Relaxed point defects in MgB9N (R-3m)

Each is one defect in a periodic cell, named by the atoms that it adds and removes. Nearby atoms may have rearranged, and its site needn't be the most stable one. Unless it was free, the lattice is the bulk crystal's, which may come from another functional.

One interstitial N atom (B72Mg8N9, charge +3), loosely relaxed in r2SCAN:
89
Lattice="-5.4778 -3.1626 6.6625 0 6.3252 6.6625 -5.4778 3.1626 -6.6625" pbc="T T T"
B -6.358 2.67 -5.323
B -4.588 2.674 -5.322
B -5.472 4.202 -5.314
B -7.337 2.093 -4.072
B -3.588 2.123 -4.07
B -5.473 5.337 -4.049
Mg -5.448 3.182 -2.74
N -5.472 3.183 -0.677
B -5.477 1.704 -0.456
B -6.763 3.914 -0.354
B -4.192 3.929 -0.322
B -3.953 0.838 0.211
B -9.492 0.861 0.295
B -6.928 0.884 0.251
B -1.448 0.856 0.295
B -8.227 3.069 0.292
B -2.736 3.098 0.306
B -6.756 5.588 0.306
B -4.208 5.618 0.342
B -5.481 7.822 0.304
N -8.203 1.595 0.614
N -2.729 1.609 0.608
N -5.492 6.345 0.651
B -5.386 1.117 1.184
B -4.541 -0.464 1.297
B -9.104 4.234 1.342
B -7.337 4.202 1.313
B -3.589 4.289 1.346
B -8.206 5.766 1.334
B -6.331 -0.425 1.371
B -1.84 4.262 1.36
B -2.74 5.802 1.378
N -5.142 2.334 2.104
B -4.57 3.649 2.493
B -7.335 -1.041 2.588
B -3.59 -1.046 2.566
B -6.429 3.549 2.568
B -10.083 3.671 2.596
B -0.863 3.677 2.598
B -8.219 6.914 2.564
B -2.727 6.94 2.598
Mg -2.428 1.42 2.653
Mg -8.514 1.488 2.678
Mg -5.473 6.549 2.699
B -6.001 1.716 3.003
B -5.484 4.114 3.931
Mg -2.576 4.84 3.904
B -2.737 -0.577 4.038
Mg -8.428 4.85 3.985
B -7.354 7.405 4.016
B -3.589 7.439 4.029
B -8.213 -0.536 4.06
Mg -5.455 -0.462 4.078
B -10.093 2.69 4.077
B -0.87 2.681 4.055
B -4.737 2.63 4.233
B -6.518 2.715 4.166
B -5.472 5.287 5.241
B -6.363 6.827 5.241
B -4.577 6.838 5.235
B -8.221 0.604 5.315
B -2.746 0.551 5.288
B -9.127 2.133 5.341
B -3.617 2.062 5.299
B -1.857 2.101 5.285
B -7.393 2.161 5.401
N -5.491 0.025 6.046
N -2.722 4.745 5.972
N -8.206 4.778 6.049
B -4.205 0.743 6.342
B -6.764 0.78 6.348
B -2.727 3.269 6.318
B -9.497 5.515 6.343
B -6.93 5.517 6.326
B -4 5.482 6.283
B -1.451 5.496 6.328
B -5.476 -1.458 6.359
B -8.237 3.303 6.397
B -4.197 2.437 6.977
B -6.771 2.46 7.012
B -5.449 4.671 6.962
N -5.471 3.204 7.298
Mg -5.492 3.093 9.353
B -5.479 1.021 10.709
B -3.608 4.248 10.678
B -7.337 4.28 10.702
B -5.47 2.16 11.959
B -6.355 3.694 11.959
B -4.589 3.695 11.954

One interstitial N atom (B72Mg8N9, charge -3), loosely relaxed in r2SCAN:
89
Lattice="-5.4778 -3.1626 6.6625 0 6.3252 6.6625 -5.4778 3.1626 -6.6625" pbc="T T T"
B -6.363 2.645 -5.362
B -4.609 2.61 -5.405
B -5.511 4.18 -5.409
B -7.366 2.069 -4.11
B -3.84 2.542 -3.876
B -5.179 4.888 -3.898
N -4.336 3.814 -3.326
Mg -5.882 3.087 -2.464
N -5.464 3.164 -0.516
B -5.465 1.671 -0.285
B -6.759 3.904 -0.269
B -4.163 3.912 -0.312
B -9.514 0.821 0.292
B -6.933 0.827 0.317
B -4.024 0.834 0.318
B -1.456 0.836 0.265
B -8.225 3.055 0.324
B -2.714 3.076 0.316
B -6.76 5.574 0.322
B -4.163 5.585 0.32
B -5.475 7.797 0.256
N -8.223 1.568 0.641
N -2.738 1.581 0.627
N -5.471 6.314 0.624
B -6.385 -0.531 1.347
B -4.604 -0.524 1.343
B -8.225 5.753 1.345
B -5.482 0.997 1.362
B -9.127 4.211 1.353
B -7.351 4.228 1.37
B -3.599 4.238 1.352
B -1.83 4.239 1.351
B -2.714 5.772 1.352
B -7.449 -1.067 2.566
B -3.623 -1.096 2.586
B -5.471 2.146 2.611
B -10.129 3.555 2.569
B -6.343 3.663 2.616
B -4.598 3.664 2.596
B -0.885 3.77 2.637
Mg -5.254 6.65 2.649
B -2.642 6.836 2.626
B -8.231 6.89 2.586
Mg -2.514 1.741 2.674
Mg -8.157 1.595 2.766
Mg -5.608 -0.101 3.872
Mg -8.35 4.676 3.87
Mg -2.613 4.85 3.888
B -2.756 -0.586 4.021
B -0.825 2.602 3.995
B -4.581 2.659 4.038
B -5.456 4.178 4.037
B -7.349 7.396 4.021
B -3.613 7.456 4.004
B -8.089 -0.656 4.127
B -6.321 2.662 4.064
B -10.086 2.795 4.129
B -8.166 0.537 5.326
B -2.718 0.547 5.304
B -9.088 2.132 5.328
B -7.327 2.085 5.301
B -3.598 2.081 5.292
B -1.821 2.085 5.3
B -5.464 5.317 5.287
B -6.348 6.852 5.296
B -4.568 6.855 5.297
N -5.468 -0.001 5.968
N -8.203 4.739 5.965
N -2.742 4.732 5.984
B -5.482 -1.495 6.295
B -6.746 0.748 6.345
B -4.184 0.729 6.318
B -2.729 3.246 6.325
B -8.195 3.258 6.346
B -9.504 5.472 6.295
B -6.927 5.488 6.313
B -4.024 5.489 6.324
B -1.455 5.479 6.311
B -6.749 2.42 6.969
B -4.184 2.406 6.966
B -5.479 4.649 6.963
N -5.464 3.162 7.284
Mg -5.709 3.018 9.352
B -5.554 1.06 10.663
B -7.319 4.141 10.655
B -3.616 4.225 10.682
B -5.476 2.138 11.937
B -6.355 3.666 11.938
B -4.592 3.662 11.934

One interstitial N atom (B72Mg8N9, charge +2, atomic moments summing to 0.7 μB), loosely relaxed in r2SCAN:
89
Lattice="-5.4778 -3.1626 6.6625 0 6.3252 6.6625 -5.4778 3.1626 -6.6625" pbc="T T T"
B -6.349 2.66 -5.312
B -4.579 2.65 -5.315
B -5.472 4.198 -5.314
B -7.341 2.087 -4.071
B -3.602 2.089 -4.046
B -5.47 5.323 -4.047
Mg -5.538 3.128 -2.684
N -5.48 3.161 -0.604
B -5.467 1.682 -0.29
B -6.754 3.913 -0.291
B -4.196 3.901 -0.308
B -9.499 0.84 0.285
B -6.921 0.831 0.309
B -3.993 0.819 0.311
B -1.453 0.84 0.32
B -8.218 3.079 0.31
B -2.74 3.054 0.333
B -6.765 5.621 0.311
B -4.202 5.587 0.334
B -5.476 7.808 0.319
N -8.207 1.586 0.513
N -2.733 1.569 0.661
N -5.484 6.336 0.661
B -4.565 -0.576 1.304
B -6.368 -0.545 1.33
B -9.133 4.246 1.331
B -8.258 5.823 1.305
B -5.413 0.915 1.354
B -3.636 4.226 1.376
B -1.864 4.217 1.378
B -7.39 4.345 1.354
B -2.757 5.767 1.376
B -7.343 -1.096 2.597
B -3.605 -1.086 2.59
Mg -8.551 1.388 2.616
B -10.098 3.676 2.597
B -0.879 3.651 2.624
B -8.219 6.908 2.589
B -2.754 6.9 2.623
Mg -2.694 1.597 2.746
B -5.432 1.943 2.676
B -4.502 3.727 2.71
B -6.51 3.809 2.671
Mg -5.438 6.349 2.746
N -6.813 2.393 2.75
Mg -2.645 4.798 3.907
B -2.733 -0.569 4.036
Mg -5.467 -0.223 3.966
B -4.562 2.644 4
B -5.461 4.209 4.001
Mg -8.41 4.865 3.964
B -7.336 7.405 4.035
B -8.203 -0.572 4.066
B -10.073 2.669 4.065
B -0.85 2.655 4.07
B -3.602 7.422 4.07
B -6.313 2.673 4.224
B -8.207 0.556 5.325
B -2.73 0.557 5.297
B -9.098 2.099 5.325
B -3.599 2.078 5.272
B -1.827 2.093 5.315
B -5.479 5.33 5.272
B -6.358 6.843 5.296
B -4.578 6.857 5.315
B -7.326 2.093 5.39
N -5.479 0.002 6.018
N -8.215 4.74 6.016
N -2.734 4.747 5.98
B -5.479 -1.475 6.345
B -4.205 0.746 6.331
B -2.746 3.278 6.299
B -9.494 5.478 6.344
B -6.934 5.471 6.33
B -4.013 5.469 6.298
B -1.449 5.488 6.336
B -6.766 0.734 6.367
B -8.224 3.26 6.365
B -4.217 2.431 6.934
B -5.483 4.619 6.934
B -6.782 2.409 7.021
N -5.488 3.156 7.28
Mg -5.501 3.149 9.355
B -5.474 1.006 10.716
B -7.342 4.244 10.715
B -3.609 4.241 10.702
B -4.598 3.669 11.948
B -5.474 2.139 11.97
B -6.36 3.677 11.971

One interstitial N atom (B72Mg8N9, charge -2, atomic moments summing to 0.7 μB), relaxed in r2SCAN:
89
Lattice="-5.4778 -3.1626 6.6625 0 6.3252 6.6625 -5.4778 3.1626 -6.6625" pbc="T T T"
B -4.603 2.621 -5.39
B -5.497 4.179 -5.39
B -6.363 2.646 -5.348
B -7.369 2.067 -4.104
B -3.773 2.494 -3.877
B -5.185 4.975 -3.886
N -4.329 3.817 -3.458
Mg -5.886 3.063 -2.504
N -5.466 3.164 -0.549
B -5.467 1.672 -0.296
B -6.76 3.905 -0.283
B -4.171 3.91 -0.315
B -9.51 0.824 0.282
B -6.933 0.828 0.308
B -4.025 0.836 0.317
B -1.46 0.843 0.289
B -8.225 3.057 0.314
B -2.723 3.074 0.316
B -6.76 5.574 0.322
B -4.171 5.582 0.322
B -5.473 7.792 0.283
N -8.223 1.569 0.625
N -2.742 1.583 0.642
N -5.473 6.311 0.643
B -6.387 -0.525 1.344
B -4.607 -0.521 1.343
B -9.122 4.21 1.349
B -1.831 4.236 1.345
B -8.225 5.75 1.345
B -2.717 5.775 1.347
B -5.484 1.004 1.356
B -7.348 4.225 1.362
B -3.598 4.24 1.353
B -7.442 -1.06 2.569
B -3.626 -1.096 2.586
B -5.468 2.152 2.608
B -10.116 3.562 2.573
B -6.34 3.666 2.61
B -4.594 3.668 2.597
B -0.885 3.764 2.634
B -2.645 6.838 2.627
B -8.234 6.888 2.586
Mg -8.086 1.62 2.715
Mg -2.589 1.742 2.705
Mg -5.287 6.503 2.703
Mg -5.563 -0.096 3.872
Mg -8.316 4.701 3.868
Mg -2.606 4.845 3.905
B -2.763 -0.588 4.023
B -0.834 2.598 3.996
B -4.584 2.664 4.041
B -5.457 4.179 4.038
B -7.358 7.391 4.023
B -3.627 7.455 4.001
B -8.084 -0.66 4.137
B -6.321 2.666 4.062
B -10.088 2.809 4.14
B -8.18 0.542 5.321
B -2.723 0.549 5.3
B -9.093 2.123 5.323
B -7.327 2.088 5.299
B -3.6 2.085 5.293
B -1.825 2.085 5.298
B -5.466 5.317 5.289
B -6.352 6.849 5.294
B -4.573 6.854 5.295
N -5.47 0.001 5.968
N -8.204 4.739 5.965
N -2.741 4.735 5.997
B -5.482 -1.485 6.308
B -6.749 0.748 6.336
B -4.187 0.733 6.318
B -2.729 3.248 6.329
B -8.199 3.259 6.338
B -9.498 5.469 6.306
B -6.928 5.486 6.313
B -4.024 5.49 6.327
B -1.456 5.48 6.327
B -6.751 2.421 6.964
B -4.187 2.408 6.966
B -5.481 4.648 6.963
N -5.467 3.162 7.283
Mg -5.688 3.031 9.353
B -5.56 1.057 10.671
B -7.326 4.141 10.667
B -3.624 4.223 10.684
B -4.6 3.66 11.94
B -5.478 2.131 11.956
B -6.363 3.671 11.957

Mg in place of one B atom (B71Mg9N8, charge +1, atomic moments summing to 1.3 μB), loosely relaxed in r2SCAN:
88
Lattice="-5.4778 -3.1626 6.6625 0 6.3252 6.6625 -5.4778 3.1626 -6.6625" pbc="T T T"
B -6.356 2.626 -5.299
B -4.586 2.636 -5.31
B -5.48 4.178 -5.303
B -3.604 2.08 -4.056
B -5.47 5.32 -4.056
B -7.322 2.069 -4.006
Mg -5.54 3.211 -2.761
Mg -7.979 1.435 -1.386
N -5.469 3.15 -0.654
B -5.421 1.679 -0.286
B -6.744 3.908 -0.321
B -4.185 3.903 -0.32
B -9.52 0.819 0.346
B -3.983 0.83 0.333
B -1.452 0.823 0.343
B -8.209 3.09 0.347
B -2.729 3.062 0.303
B -6.745 5.581 0.324
B -4.188 5.579 0.334
B -5.471 7.795 0.324
B -6.859 0.797 0.43
N -2.72 1.581 0.647
N -8.195 1.567 0.66
N -5.467 6.318 0.664
B -4.556 -0.531 1.331
B -1.842 4.227 1.344
B -6.319 -0.549 1.393
B -5.42 1.005 1.391
B -9.093 4.236 1.363
B -7.313 4.231 1.353
B -3.612 4.227 1.355
B -8.188 5.769 1.368
B -2.726 5.762 1.352
B -7.332 -1.092 2.631
B -3.616 -1.081 2.588
B -5.459 2.151 2.634
B -10.081 3.656 2.606
B -6.342 3.658 2.605
B -4.605 3.663 2.609
B -0.869 3.663 2.614
B -2.738 6.9 2.611
Mg -2.779 1.879 2.677
Mg -5.68 6.444 2.748
B -8.192 6.884 2.67
Mg -8.212 1.577 2.799
B -2.77 -0.256 3.803
Mg -5.39 -0.056 3.894
Mg -8.287 4.77 3.899
B -5.49 4.177 4.04
Mg -2.861 4.816 3.951
B -3.623 7.409 4.042
B -8.214 -0.578 4.058
B -10.085 2.66 4.061
B -6.344 2.659 4.059
B -4.613 2.685 4.085
B -0.866 2.66 4.059
B -8.213 0.558 5.304
B -2.757 0.596 5.283
B -9.102 2.093 5.315
B -7.33 2.088 5.301
B -3.629 2.12 5.339
B -1.844 2.098 5.314
B -5.438 5.264 5.325
B -4.535 6.82 5.323
B -6.203 6.747 5.448
N -5.471 -0.004 6
N -8.202 4.745 6.008
N -2.716 4.729 6.02
B -5.491 -1.481 6.346
B -6.756 0.74 6.327
B -4.201 0.75 6.349
B -8.208 3.254 6.34
B -9.496 5.47 6.342
B -3.987 5.466 6.349
B -2.718 3.257 6.362
B -6.907 5.442 6.379
B -1.444 5.471 6.358
B -6.752 2.413 6.963
B -4.179 2.421 7.009
B -5.453 4.617 6.997
N -5.467 3.147 7.309
Mg -5.756 3.05 9.338
B -3.903 4.099 10.467
B -5.477 1 10.72
B -7.369 4.236 10.745
B -4.641 3.667 11.939
B -5.479 2.125 11.977
B -6.394 3.665 11.998

Mg in place of one B atom (B71Mg9N8, charge +3), loosely relaxed in r2SCAN:
88
Lattice="-5.4778 -3.1626 6.6625 0 6.3252 6.6625 -5.4778 3.1626 -6.6625" pbc="T T T"
B -6.347 2.614 -5.302
B -4.589 2.627 -5.304
B -5.483 4.178 -5.3
B -3.606 2.078 -4.054
B -5.468 5.323 -4.064
B -7.369 2.165 -4.013
Mg -5.454 3.257 -2.751
Mg -8.032 1.454 -1.369
N -5.464 3.159 -0.654
B -5.425 1.703 -0.297
B -6.733 3.916 -0.312
B -4.179 3.904 -0.324
B -3.979 0.834 0.335
B -1.459 0.822 0.345
B -2.727 3.063 0.293
B -6.738 5.585 0.324
B -4.184 5.577 0.316
B -5.471 7.785 0.327
B -9.521 0.816 0.359
B -6.887 0.811 0.435
B -8.207 3.092 0.359
N -2.722 1.583 0.636
N -5.461 6.314 0.648
N -8.204 1.571 0.667
B -4.573 -0.514 1.336
B -3.612 4.231 1.349
B -1.842 4.227 1.342
B -2.73 5.763 1.346
B -6.33 -0.552 1.388
B -5.427 1.013 1.38
B -9.095 4.243 1.366
B -7.308 4.241 1.359
B -8.175 5.773 1.361
B -7.341 -1.094 2.621
Mg -2.749 2.016 2.629
B -5.462 2.166 2.618
B -10.082 3.656 2.6
B -6.341 3.665 2.608
B -4.601 3.674 2.609
B -0.865 3.664 2.613
B -2.743 6.893 2.611
B -3.653 -1.064 2.679
Mg -5.467 6.319 2.705
B -8.289 6.878 2.669
Mg -8.223 1.585 2.804
B -2.722 -0.186 3.811
Mg -5.488 -0.008 3.93
Mg -8.283 4.679 3.907
B -5.482 4.164 4.047
Mg -2.82 4.793 3.964
B -3.613 7.408 4.047
B -8.211 -0.578 4.054
B -10.082 2.66 4.054
B -6.342 2.655 4.054
B -4.607 2.67 4.075
B -0.86 2.656 4.059
B -8.208 0.557 5.297
B -2.741 0.598 5.305
B -9.096 2.09 5.304
B -7.326 2.084 5.295
B -3.627 2.11 5.333
B -1.833 2.098 5.315
B -5.444 5.261 5.322
B -4.531 6.829 5.319
B -6.185 6.734 5.472
N -5.467 -0.006 6.016
N -8.209 4.737 6.009
N -2.719 4.728 6.025
B -6.751 0.738 6.33
B -8.207 3.25 6.336
B -9.5 5.457 6.35
B -5.49 -1.48 6.353
B -4.201 0.748 6.357
B -2.714 3.258 6.352
B -6.929 5.436 6.373
B -3.975 5.465 6.36
B -1.445 5.467 6.353
B -6.751 2.412 6.953
B -4.18 2.425 7.006
B -5.453 4.613 7.002
N -5.467 3.149 7.292
Mg -5.855 2.963 9.292
B -3.944 4.018 10.473
B -5.474 0.996 10.722
B -7.36 4.235 10.741
B -5.477 2.113 11.979
B -4.644 3.65 11.958
B -6.393 3.667 11.997

Mg in place of one B atom (B71Mg9N8, charge -1), loosely relaxed in r2SCAN:
88
Lattice="-5.4778 -3.1626 6.6625 0 6.3252 6.6625 -5.4778 3.1626 -6.6625" pbc="T T T"
B -6.405 2.655 -5.294
B -4.631 2.663 -5.252
B -5.59 4.187 -5.261
B -7.382 2.109 -4.05
B -3.598 2.091 -4.021
B -5.535 5.358 -4.031
Mg -5.476 3.181 -2.767
N -5.45 3.177 -0.686
B -5.355 1.657 -0.402
B -6.747 3.899 -0.273
B -4.181 3.921 -0.339
Mg -7.387 1.126 -0.066
B -4 0.844 0.307
B -1.48 0.843 0.316
B -2.732 3.078 0.321
B -6.758 5.594 0.348
B -4.187 5.595 0.307
B -5.472 7.826 0.353
B -9.622 0.92 0.475
B -8.337 3.152 0.48
N -2.734 1.598 0.651
N -5.469 6.337 0.675
N -8.616 1.825 1.051
B -6.358 -0.488 1.283
B -5.479 1.038 1.276
B -3.619 4.248 1.337
B -2.734 5.785 1.333
B -4.6 -0.485 1.367
B -7.344 4.287 1.411
B -1.858 4.254 1.359
B -9.142 4.355 1.406
B -8.227 5.829 1.364
B -7.313 -1.062 2.557
B -5.461 2.151 2.552
B -10.131 3.722 2.633
B -6.335 3.68 2.645
B -4.592 3.657 2.584
B -8.246 6.947 2.61
B -2.708 6.921 2.583
B -3.631 -1.041 2.663
Mg -2.772 1.554 2.721
B -0.911 3.706 2.655
Mg -5.418 6.292 2.772
Mg -8.09 1.52 2.909
Mg -5.459 0.017 3.904
Mg -8.225 4.757 3.898
Mg -2.78 4.792 3.935
B -4.565 2.615 4.016
B -10.092 2.681 4.038
B -7.282 7.38 3.994
B -8.172 -0.589 4.053
B -2.713 -0.583 4.112
B -6.3 2.656 4.054
B -0.884 2.681 4.098
B -5.384 4.125 4.059
B -3.516 7.371 4.054
B -6.192 6.742 5.117
B -8.197 0.56 5.309
B -9.092 2.102 5.29
B -7.311 2.099 5.306
B -3.61 2.084 5.316
B -1.846 2.076 5.35
B -5.388 5.237 5.287
B -4.482 6.813 5.282
B -2.732 0.534 5.392
N -5.478 0.016 6.026
N -8.202 4.738 5.978
N -2.696 4.734 6.003
B -8.209 3.266 6.321
B -2.722 3.267 6.345
B -6.84 5.418 6.264
B -3.977 5.478 6.348
B -1.441 5.494 6.349
B -5.517 -1.47 6.369
B -6.757 0.758 6.352
B -4.213 0.794 6.372
B -9.472 5.508 6.392
B -6.753 2.434 6.98
B -4.195 2.465 6.979
B -5.456 4.652 6.977
N -5.475 3.175 7.314
Mg -5.462 3.227 9.385
B -7.279 4.249 10.681
B -5.49 1.031 10.762
B -3.578 4.246 10.771
B -5.446 2.162 12.017
B -6.338 3.687 11.979
B -4.558 3.704 12.049

Mg in place of one B atom (B71Mg9N8, charge +2, atomic moments summing to 0.6 μB), loosely relaxed in r2SCAN:
88
Lattice="-5.4778 -3.1626 6.6625 0 6.3252 6.6625 -5.4778 3.1626 -6.6625" pbc="T T T"
B -6.34 2.617 -5.291
B -4.58 2.632 -5.306
B -5.475 4.179 -5.3
B -3.603 2.078 -4.053
B -5.466 5.321 -4.058
B -7.372 2.152 -3.997
Mg -5.486 3.234 -2.755
Mg -7.987 1.436 -1.409
N -5.465 3.153 -0.658
B -5.424 1.685 -0.3
B -6.736 3.911 -0.317
B -4.181 3.901 -0.321
B -9.515 0.818 0.345
B -3.986 0.831 0.336
B -8.207 3.088 0.346
B -2.727 3.06 0.299
B -6.737 5.581 0.329
B -4.183 5.576 0.329
B -5.468 7.787 0.331
B -6.871 0.805 0.414
B -1.458 0.82 0.352
N -8.196 1.568 0.646
N -2.722 1.578 0.645
N -5.461 6.314 0.667
B -4.574 -0.52 1.336
B -1.84 4.225 1.343
B -6.331 -0.547 1.379
B -5.43 1.014 1.377
B -9.093 4.236 1.367
B -7.307 4.231 1.356
B -3.61 4.226 1.354
B -8.173 5.767 1.373
B -2.725 5.761 1.35
B -7.335 -1.091 2.622
B -3.66 -1.059 2.623
B -5.459 2.155 2.625
B -10.08 3.654 2.606
B -6.339 3.658 2.609
B -4.602 3.666 2.61
B -0.866 3.662 2.616
B -2.739 6.896 2.612
Mg -2.765 1.966 2.651
Mg -5.562 6.372 2.749
B -8.283 6.888 2.675
Mg -8.207 1.577 2.791
B -2.757 -0.208 3.804
Mg -5.447 -0.026 3.907
Mg -8.277 4.716 3.902
B -5.483 4.169 4.046
Mg -2.855 4.812 3.969
B -3.613 7.406 4.047
B -8.211 -0.579 4.057
B -10.081 2.659 4.06
B -6.341 2.656 4.058
B -4.61 2.676 4.082
B -0.862 2.657 4.061
B -8.21 0.557 5.302
B -2.753 0.602 5.295
B -9.098 2.09 5.312
B -7.328 2.086 5.299
B -3.628 2.12 5.343
B -1.836 2.098 5.318
B -5.433 5.259 5.324
B -4.527 6.819 5.324
B -6.194 6.744 5.414
N -5.469 -0.006 6.01
N -8.203 4.741 6.003
N -2.716 4.729 6.032
B -6.753 0.739 6.329
B -8.206 3.252 6.338
B -9.495 5.462 6.343
B -5.491 -1.481 6.352
B -4.201 0.751 6.357
B -2.713 3.259 6.364
B -6.913 5.443 6.362
B -3.984 5.465 6.36
B -1.443 5.464 6.362
B -6.75 2.413 6.958
B -4.179 2.426 7.015
B -5.455 4.618 6.997
N -5.467 3.149 7.304
Mg -5.822 2.995 9.311
B -3.943 4.061 10.465
B -5.475 0.997 10.724
B -7.36 4.237 10.744
B -4.646 3.657 11.948
B -5.479 2.116 11.983
B -6.396 3.665 12.003

Mg in place of one N atom (B72Mg9N7, charge +1), loosely relaxed in r2SCAN:
88
Lattice="-5.4778 -3.1626 6.6625 0 6.3252 6.6625 -5.4778 3.1626 -6.6625" pbc="T T T"
B -6.391 2.635 -5.314
B -4.622 2.636 -5.325
B -5.506 4.168 -5.324
B -7.37 2.07 -4.062
B -3.616 2.113 -4.069
B -5.455 5.301 -4.071
Mg -5.233 3.308 -2.128
B -5.714 1.586 -0.411
B -6.964 3.747 -0.412
B -3.971 4.032 -0.42
B -9.554 0.81 0.3
B -7.031 0.773 0.31
B -1.484 0.83 0.296
B -4.053 0.881 0.271
B -8.325 3.013 0.308
B -2.684 3.112 0.284
B -6.743 5.537 0.27
B -4.125 5.608 0.284
B -5.501 7.787 0.295
N -2.765 1.613 0.606
N -5.464 6.287 0.606
N -8.286 1.542 0.651
Mg -5.341 3.243 0.773
B -6.382 -0.531 1.334
B -4.606 -0.482 1.309
B -5.534 1.017 1.329
B -9.129 4.227 1.334
B -7.365 4.187 1.328
B -3.524 4.291 1.334
B -1.794 4.251 1.349
B -8.2 5.741 1.309
B -2.693 5.81 1.349
B -7.348 -1.082 2.593
B -3.64 -1.098 2.553
B -10.089 3.667 2.593
B -0.85 3.65 2.608
B -8.25 6.884 2.551
B -2.742 6.927 2.605
Mg -8.279 1.545 2.738
Mg -2.544 1.456 2.688
B -5.482 2.141 2.657
B -6.366 3.672 2.659
B -4.539 3.706 2.663
Mg -5.488 6.555 2.689
Mg -5.47 -0.089 3.923
Mg -8.291 4.797 3.923
Mg -2.654 4.793 3.902
B -2.803 -0.625 4.02
B -8.172 -0.543 4.033
B -0.829 2.614 4.044
B -10.032 2.683 4.031
B -4.568 2.665 4.042
B -5.454 4.199 4.044
B -7.42 7.37 4.018
B -3.628 7.462 4.044
B -6.299 2.689 4.079
B -2.836 0.506 5.263
B -8.103 0.62 5.273
B -1.842 2.017 5.264
B -7.242 2.143 5.312
B -3.624 2.071 5.281
B -8.992 2.159 5.273
B -5.496 5.314 5.281
B -6.457 6.779 5.264
B -4.652 6.884 5.265
N -5.481 -0.015 5.995
N -8.232 4.748 5.996
N -2.757 4.734 5.976
B -5.502 -1.499 6.326
B -4.234 0.731 6.328
B -6.708 0.768 6.334
B -2.734 3.236 6.302
B -8.166 3.294 6.334
B -9.527 5.474 6.325
B -6.962 5.457 6.329
B -4.043 5.502 6.301
B -1.477 5.472 6.333
B -4.182 2.412 6.955
B -6.711 2.451 6.983
B -5.48 4.661 6.955
N -5.433 3.189 7.306
Mg -5.516 3.14 9.383
B -5.484 0.985 10.716
B -7.367 4.245 10.714
B -3.672 4.204 10.658
B -4.63 3.653 11.943
B -5.503 2.125 11.956
B -6.389 3.659 11.956

Mg in place of one N atom (B72Mg9N7, charge -1, atomic moments summing to 1.1 μB), loosely relaxed in r2SCAN:
88
Lattice="-5.4778 -3.1626 6.6625 0 6.3252 6.6625 -5.4778 3.1626 -6.6625" pbc="T T T"
B -6.37 2.647 -5.291
B -4.597 2.647 -5.3
B -5.484 4.184 -5.3
B -7.351 2.082 -4.033
B -3.608 2.09 -4.045
B -5.472 5.318 -4.047
Mg -5.421 3.202 -1.935
B -5.544 1.464 -0.386
B -6.983 3.951 -0.387
B -3.991 4.018 -0.399
B -9.516 0.831 0.32
B -6.961 0.786 0.309
B -4.024 0.815 0.281
B -1.461 0.835 0.323
B -8.278 3.067 0.308
B -2.693 3.097 0.291
B -6.785 5.593 0.281
B -4.142 5.605 0.291
B -5.484 7.804 0.322
N -8.23 1.574 0.648
N -2.751 1.592 0.622
N -5.475 6.307 0.622
Mg -5.448 3.182 0.718
B -4.584 -0.532 1.337
B -5.481 0.971 1.336
B -1.813 4.245 1.35
B -7.379 4.256 1.335
B -3.559 4.27 1.327
B -8.232 5.785 1.337
B -2.708 5.796 1.349
B -6.366 -0.54 1.357
B -9.13 4.245 1.357
B -7.331 -1.095 2.616
B -3.623 -1.085 2.599
B -10.092 3.687 2.616
B -4.577 3.683 2.639
B -0.857 3.673 2.613
B -8.229 6.894 2.598
B -2.725 6.91 2.61
Mg -2.721 1.45 2.729
B -5.421 2.092 2.651
B -6.379 3.749 2.654
Mg -5.583 6.405 2.728
Mg -8.311 1.526 2.754
Mg -5.369 0.006 3.926
Mg -8.16 4.836 3.925
Mg -2.705 4.763 3.9
B -2.788 -0.586 4.049
B -4.599 2.637 4.039
B -6.327 2.672 4.033
B -0.869 2.657 4.048
B -5.494 4.186 4.041
B -7.378 7.367 4.047
B -3.61 7.406 4.048
B -8.183 -0.571 4.054
B -10.063 2.685 4.052
B -8.125 0.602 5.285
B -2.835 0.567 5.286
B -9.018 2.147 5.285
B -7.26 2.133 5.3
B -3.67 2.11 5.306
B -1.907 2.105 5.275
B -5.485 5.255 5.306
B -6.403 6.751 5.285
B -4.606 6.783 5.274
N -5.478 -0.006 6.01
N -8.221 4.747 6.009
N -2.742 4.742 5.988
B -5.482 -1.49 6.347
B -6.722 0.763 6.337
B -8.178 3.284 6.336
B -2.763 3.269 6.326
B -9.509 5.484 6.346
B -4.027 5.461 6.325
B -4.232 0.75 6.351
B -6.944 5.449 6.35
B -1.459 5.482 6.351
B -6.733 2.438 6.987
B -4.201 2.429 6.985
B -5.475 4.636 6.984
N -5.465 3.171 7.347
Mg -5.467 3.168 9.427
B -5.48 1.008 10.726
B -7.344 4.237 10.724
B -3.634 4.227 10.705
B -5.485 2.138 11.978
B -6.368 3.667 11.978
B -4.606 3.665 11.97
